Relaxed structures: ZrSH2

In ZrSH2, every S atom was replaced by Se or Te. Each began in the structure of ZrSH2, and the atoms and the lattice relaxed within its symmetry.

ZrSH2 (R3m), relaxed in HSE06 (VASP):
{"group": "R3m", "cell": {"a": 3.442, "c": 13.044}, "sites": [["H", "3a", 0, 0, 0.3099], ["H", "3a", 0, 0, 0.6076], ["S", "3a", 0, 0, 0.7966], ["Zr", "3a", 0, 0, 0.0015]]}

ZrSH2 (R3m), relaxed in PBEsol (Quantum ESPRESSO):
{"group": "R3m", "cell": {"a": 3.422, "c": 12.963}, "sites": [["H", "3a", 0, 0, 0.3078], ["H", "3a", 0, 0, 0.6072], ["S", "3a", 0, 0, 0.7982], ["Zr", "3a", 0, 0, 0.0024]]}

ZrSH2 (R3m), relaxed in r2SCAN (VASP):
{"group": "R3m", "cell": {"a": 3.458, "c": 13.13}, "sites": [["H", "3a", 0, 0, 0.392], ["H", "3a", 0, 0, 0.6897], ["S", "3a", 0, 0, 0.2037], ["Zr", "3a", 0, 0, 0.999]]}

ZrSH2 (R3m), relaxed in AM05 (VASP):
{"group": "R3m", "cell": {"a": 3.422, "c": 12.973}, "sites": [["H", "3a", 0, 0, 0.3926], ["H", "3a", 0, 0, 0.6928], ["S", "3a", 0, 0, 0.2017], ["Zr", "3a", 0, 0, 0.9973]]}

ZrTeH2 (R3m), relaxed in PBEsol (Quantum ESPRESSO):
{"group": "R3m", "cell": {"a": 3.567, "c": 14.93}, "sites": [["H", "3a", 0, 0, 0.3865], ["H", "3a", 0, 0, 0.6886], ["Te", "3a", 0, 0, 0.2043], ["Zr", "3a", 0, 0, 0.005]]}

ZrTeH2 (R3m), relaxed in r2SCAN (VASP):
{"group": "R3m", "cell": {"a": 3.611, "c": 15.125}, "sites": [["H", "3a", 0, 0, 0.3855], ["H", "3a", 0, 0, 0.6875], ["Te", "3a", 0, 0, 0.2059], ["Zr", "3a", 0, 0, 0.0055]]}

ZrTeH2 (R3m), relaxed in AM05 (VASP):
{"group": "R3m", "cell": {"a": 3.564, "c": 14.919}, "sites": [["H", "3a", 0, 0, 0.3865], ["H", "3a", 0, 0, 0.6886], ["Te", "3a", 0, 0, 0.2044], ["Zr", "3a", 0, 0, 0.0049]]}

ZrSeH2 (R3m), held on the lattice of ZrSH2, relaxed in HSE06 (VASP):
{"group": "R3m", "cell": {"a": 3.442, "c": 13.045}, "sites": [["H", "3a", 0, 0, 0.3923], ["H", "3a", 0, 0, 0.6911], ["Se", "3a", 0, 0, 0.2008], ["Zr", "3a", 0, 0, 0.0002]]}

ZrSeH2 (R3m), held on the lattice of ZrSH2, relaxed in PBEsol (Quantum ESPRESSO):
{"group": "R3m", "cell": {"a": 3.422, "c": 12.963}, "sites": [["H", "3a", 0, 0, 0.3071], ["H", "3a", 0, 0, 0.6072], ["Se", "3a", 0, 0, 0.8006], ["Zr", "3a", 0, 0, 0.0007]]}

ZrSeH2 (R3m), held on the lattice of ZrSH2, relaxed in r2SCAN (VASP):
{"group": "R3m", "cell": {"a": 3.458, "c": 13.13}, "sites": [["H", "3a", 0, 0, 0.3918], ["H", "3a", 0, 0, 0.6906], ["Se", "3a", 0, 0, 0.2012], ["Zr", "3a", 0, 0, 0.0008]]}

ZrSeH2 (R3m), held on the lattice of ZrSH2, relaxed in AM05 (VASP):
{"group": "R3m", "cell": {"a": 3.422, "c": 12.973}, "sites": [["H", "3a", 0, 0, 0.3067], ["H", "3a", 0, 0, 0.6073], ["Se", "3a", 0, 0, 0.8007], ["Zr", "3a", 0, 0, 0.0009]]}
